Relaxed structures from a DFT study of a single Ru adatom at a B step (with a triangular microfacet), with Zn in every third site of its edge, of Ru(0001)

They can include metastable forms and reference structures, such as a clean host or a free molecule. Learned potentials proposed many of the starting structures, and made any amorphous part.

A clean slab (Ru107Zn, net moment 2.5 μB), relaxed in r2SCAN+rVV10 with the first 54 atoms held:
108
Lattice="8.0898 0 0 0 19.1606 0 0 0 24.7" pbc="T T F"
Ru 1.347 0.453 2
Ru 4.044 0.453 2
Ru 6.741 0.453 2
Ru 1.347 11.552 2.346
Ru 4.044 11.552 2.346
Ru 6.741 11.552 2.346
Ru -0.001 2.73 2.518
Ru 2.696 2.73 2.518
Ru 5.392 2.73 2.518
Ru -0.001 13.829 2.864
Ru 2.696 13.829 2.864
Ru 5.392 13.829 2.864
Ru 1.347 5.007 3.037
Ru 4.044 5.007 3.037
Ru 6.741 5.007 3.037
Ru 1.347 16.106 3.382
Ru 4.044 16.106 3.382
Ru 6.741 16.106 3.382
Ru -0.001 7.284 3.555
Ru 2.696 7.284 3.555
Ru 5.392 7.284 3.555
Ru -0.001 18.383 3.901
Ru 2.696 18.383 3.901
Ru 5.392 18.383 3.901
Ru 1.347 9.561 4.074
Ru 4.044 9.561 4.074
Ru 6.741 9.561 4.074
Ru 1.347 1.499 4.419
Ru 4.044 1.499 4.419
Ru 6.741 1.499 4.419
Ru -0.001 11.838 4.592
Ru 2.696 11.838 4.592
Ru 5.392 11.838 4.592
Ru -0.001 3.776 4.937
Ru 2.696 3.776 4.937
Ru 5.392 3.776 4.937
Ru 1.347 14.116 5.11
Ru 4.044 14.116 5.11
Ru 6.741 14.116 5.11
Ru 1.347 6.053 5.456
Ru 4.044 6.053 5.456
Ru 6.741 6.053 5.456
Ru -0.001 16.393 5.629
Ru 2.696 16.393 5.629
Ru 5.392 16.393 5.629
Ru -0.001 8.33 5.974
Ru 2.696 8.33 5.974
Ru 5.392 8.33 5.974
Ru 1.347 18.67 6.147
Ru 4.044 18.67 6.147
Ru 6.741 18.67 6.147
Ru 1.347 10.608 6.493
Ru 4.044 10.608 6.493
Ru 6.741 10.608 6.493
Ru 2.696 1.809 6.669
Ru 5.393 1.806 6.668
Ru 8.088 1.806 6.668
Ru 2.696 12.896 7.02
Ru 5.401 12.901 7.009
Ru 8.08 12.901 7.009
Ru 1.347 4.069 7.191
Ru 4.044 4.069 7.191
Ru 6.741 4.071 7.192
Ru 1.346 15.183 7.531
Ru 4.045 15.183 7.531
Ru 6.741 15.177 7.541
Ru 2.696 6.337 7.693
Ru 5.394 6.347 7.699
Ru 8.087 6.347 7.699
Ru 2.696 17.443 8.038
Ru 5.394 17.45 8.037
Ru 8.087 17.45 8.037
Ru 1.347 8.623 8.223
Ru 4.045 8.623 8.223
Ru 6.741 8.627 8.219
Ru 1.349 0.563 8.562
Ru 4.043 0.563 8.562
Ru 6.741 0.559 8.559
Ru 0.008 10.888 8.728
Ru 2.696 10.913 8.695
Ru 5.383 10.888 8.728
Ru 0 2.877 9.092
Ru 2.696 2.869 9.084
Ru 5.392 2.877 9.092
Ru 1.353 13.215 9.255
Ru 4.039 13.215 9.255
Ru 6.741 13.221 9.3
Ru 1.341 5.133 9.534
Ru 4.051 5.133 9.534
Ru 6.741 5.112 9.53
Ru 2.696 15.447 9.7
Ru 5.393 15.462 9.709
Ru 8.089 15.462 9.709
Ru 2.696 7.388 10.037
Ru 0.016 7.427 10.051
Ru 5.376 7.427 10.051
Ru 1.348 17.776 10.211
Ru 4.044 17.776 10.211
Ru 6.741 17.769 10.21
Ru 1.338 9.638 10.552
Ru 4.053 9.638 10.552
Ru 6.741 9.688 10.555
Ru 2.696 0.771 10.686
Ru 5.394 0.772 10.684
Ru 8.088 0.772 10.684
Ru 5.44 11.863 11.019
Ru 8.041 11.863 11.019
Zn 2.696 11.908 11.157

A clean slab (Ru107Zn), relaxed in PBEsol with the first 54 atoms held:
108
Lattice="8.0733 0 0 0 19.1215 0 0 0 24.6496" pbc="T T F"
Ru 1.345 0.452 1.996
Ru 4.036 0.452 1.996
Ru 6.727 0.452 1.996
Ru 1.345 11.528 2.341
Ru 4.036 11.528 2.341
Ru 6.727 11.528 2.341
Ru -0.001 2.725 2.513
Ru 2.69 2.725 2.513
Ru 5.381 2.725 2.513
Ru -0.001 13.8 2.858
Ru 2.69 13.8 2.858
Ru 5.381 13.8 2.858
Ru 1.345 4.997 3.03
Ru 4.036 4.997 3.03
Ru 6.727 4.997 3.03
Ru 1.345 16.073 3.375
Ru 4.036 16.073 3.375
Ru 6.727 16.073 3.375
Ru -0.001 7.269 3.548
Ru 2.69 7.269 3.548
Ru 5.381 7.269 3.548
Ru -0.001 18.345 3.893
Ru 2.69 18.345 3.893
Ru 5.381 18.345 3.893
Ru 1.345 9.542 4.065
Ru 4.036 9.542 4.065
Ru 6.727 9.542 4.065
Ru 1.345 1.496 4.41
Ru 4.036 1.496 4.41
Ru 6.727 1.496 4.41
Ru -0.001 11.814 4.582
Ru 2.69 11.814 4.582
Ru 5.381 11.814 4.582
Ru -0.001 3.769 4.927
Ru 2.69 3.769 4.927
Ru 5.381 3.769 4.927
Ru 1.345 14.087 5.1
Ru 4.036 14.087 5.1
Ru 6.727 14.087 5.1
Ru 1.345 6.041 5.445
Ru 4.036 6.041 5.445
Ru 6.727 6.041 5.445
Ru -0.001 16.359 5.617
Ru 2.69 16.359 5.617
Ru 5.381 16.359 5.617
Ru -0.001 8.313 5.962
Ru 2.69 8.313 5.962
Ru 5.381 8.313 5.962
Ru 1.345 18.632 6.134
Ru 4.036 18.632 6.134
Ru 6.727 18.632 6.134
Ru 1.345 10.586 6.479
Ru 4.036 10.586 6.479
Ru 6.727 10.586 6.479
Ru 2.69 1.804 6.657
Ru 5.382 1.801 6.655
Ru 8.072 1.801 6.655
Ru 2.69 12.868 7.007
Ru 5.39 12.873 6.994
Ru 8.064 12.873 6.994
Ru 1.345 4.06 7.178
Ru 4.036 4.06 7.178
Ru 6.727 4.062 7.179
Ru 1.343 15.149 7.517
Ru 4.037 15.149 7.517
Ru 6.727 15.145 7.528
Ru 2.69 6.323 7.678
Ru 5.383 6.332 7.684
Ru 8.071 6.332 7.684
Ru 2.69 17.405 8.021
Ru 5.383 17.412 8.021
Ru 8.071 17.412 8.021
Ru 1.344 8.604 8.208
Ru 4.036 8.604 8.208
Ru 6.727 8.607 8.203
Ru 1.346 0.562 8.544
Ru 4.035 0.562 8.544
Ru 6.727 0.559 8.54
Ru 0.008 10.865 8.711
Ru 2.69 10.888 8.681
Ru 5.372 10.865 8.711
Ru 0 2.868 9.078
Ru 2.69 2.86 9.071
Ru 5.381 2.868 9.078
Ru 1.349 13.185 9.239
Ru 4.031 13.185 9.239
Ru 6.727 13.191 9.28
Ru 1.338 5.124 9.518
Ru 4.042 5.124 9.518
Ru 6.727 5.104 9.514
Ru 2.69 15.417 9.684
Ru 5.382 15.431 9.693
Ru 8.072 15.431 9.693
Ru 0.014 7.407 10.032
Ru 2.69 7.371 10.02
Ru 5.367 7.407 10.032
Ru 1.345 17.734 10.19
Ru 4.035 17.734 10.19
Ru 6.727 17.729 10.189
Ru 1.334 9.614 10.534
Ru 4.047 9.614 10.534
Ru 6.727 9.661 10.536
Ru 2.69 0.764 10.662
Ru 5.383 0.764 10.66
Ru 8.071 0.764 10.66
Ru 5.433 11.833 10.999
Ru 8.021 11.833 10.999
Zn 2.69 11.876 11.136

A clean slab (Ru107Zn), relaxed in RPBE with the first 54 atoms held:
108
Lattice="8.2032 0 0 0 19.4292 0 0 0 25.0463" pbc="T T F"
Ru 1.366 0.46 2.028
Ru 4.101 0.46 2.028
Ru 6.835 0.46 2.028
Ru 1.366 11.714 2.379
Ru 4.101 11.714 2.379
Ru 6.835 11.714 2.379
Ru -0.001 2.769 2.554
Ru 2.734 2.769 2.554
Ru 5.468 2.769 2.554
Ru -0.001 14.023 2.904
Ru 2.734 14.023 2.904
Ru 5.468 14.023 2.904
Ru 1.366 5.077 3.079
Ru 4.101 5.077 3.079
Ru 6.835 5.077 3.079
Ru 1.366 16.331 3.43
Ru 4.101 16.331 3.43
Ru 6.835 16.331 3.43
Ru -0.001 7.386 3.605
Ru 2.734 7.386 3.605
Ru 5.468 7.386 3.605
Ru -0.001 18.64 3.955
Ru 2.734 18.64 3.955
Ru 5.468 18.64 3.955
Ru 1.366 9.695 4.131
Ru 4.101 9.695 4.131
Ru 6.835 9.695 4.131
Ru 1.366 1.52 4.481
Ru 4.101 1.52 4.481
Ru 6.835 1.52 4.481
Ru -0.001 12.005 4.656
Ru 2.734 12.005 4.656
Ru 5.468 12.005 4.656
Ru -0.001 3.829 5.007
Ru 2.734 3.829 5.007
Ru 5.468 3.829 5.007
Ru 1.366 14.313 5.182
Ru 4.101 14.313 5.182
Ru 6.835 14.313 5.182
Ru 1.366 6.138 5.532
Ru 4.101 6.138 5.532
Ru 6.835 6.138 5.532
Ru -0.001 16.622 5.707
Ru 2.734 16.622 5.707
Ru 5.468 16.622 5.707
Ru -0.001 8.447 6.058
Ru 2.734 8.447 6.058
Ru 5.468 8.447 6.058
Ru 1.366 18.931 6.233
Ru 4.101 18.931 6.233
Ru 6.835 18.931 6.233
Ru 1.366 10.756 6.584
Ru 4.101 10.756 6.584
Ru 6.835 10.756 6.584
Ru 2.734 1.833 6.761
Ru 5.469 1.83 6.76
Ru 8.201 1.83 6.76
Ru 2.734 13.075 7.117
Ru 5.477 13.081 7.104
Ru 8.194 13.081 7.104
Ru 1.366 4.126 7.291
Ru 4.101 4.126 7.291
Ru 6.835 4.128 7.292
Ru 1.365 15.395 7.636
Ru 4.102 15.395 7.636
Ru 6.835 15.39 7.646
Ru 2.734 6.426 7.8
Ru 5.47 6.436 7.806
Ru 8.2 6.436 7.806
Ru 2.734 17.686 8.149
Ru 5.47 17.694 8.148
Ru 8.201 17.694 8.148
Ru 1.366 8.743 8.34
Ru 4.101 8.743 8.34
Ru 6.835 8.746 8.334
Ru 1.368 0.572 8.684
Ru 4.099 0.572 8.684
Ru 6.835 0.568 8.68
Ru 2.734 11.065 8.819
Ru 0.008 11.039 8.852
Ru 5.459 11.039 8.852
Ru 0 2.916 9.213
Ru 2.734 2.908 9.205
Ru 5.468 2.916 9.213
Ru 1.37 13.398 9.379
Ru 4.097 13.398 9.379
Ru 6.835 13.405 9.427
Ru 1.359 5.206 9.663
Ru 4.108 5.206 9.663
Ru 6.835 5.185 9.659
Ru 2.734 15.664 9.831
Ru 5.468 15.679 9.84
Ru 8.202 15.679 9.84
Ru 0.016 7.53 10.189
Ru 2.734 7.492 10.175
Ru 5.451 7.53 10.189
Ru 1.367 18.022 10.349
Ru 4.1 18.022 10.349
Ru 6.835 18.016 10.349
Ru 1.355 9.768 10.699
Ru 4.112 9.768 10.699
Ru 6.835 9.819 10.702
Ru 2.734 0.772 10.836
Ru 5.469 0.772 10.834
Ru 8.201 0.772 10.834
Ru 5.525 12.026 11.175
Ru 8.146 12.026 11.175
Zn 2.734 12.083 11.349
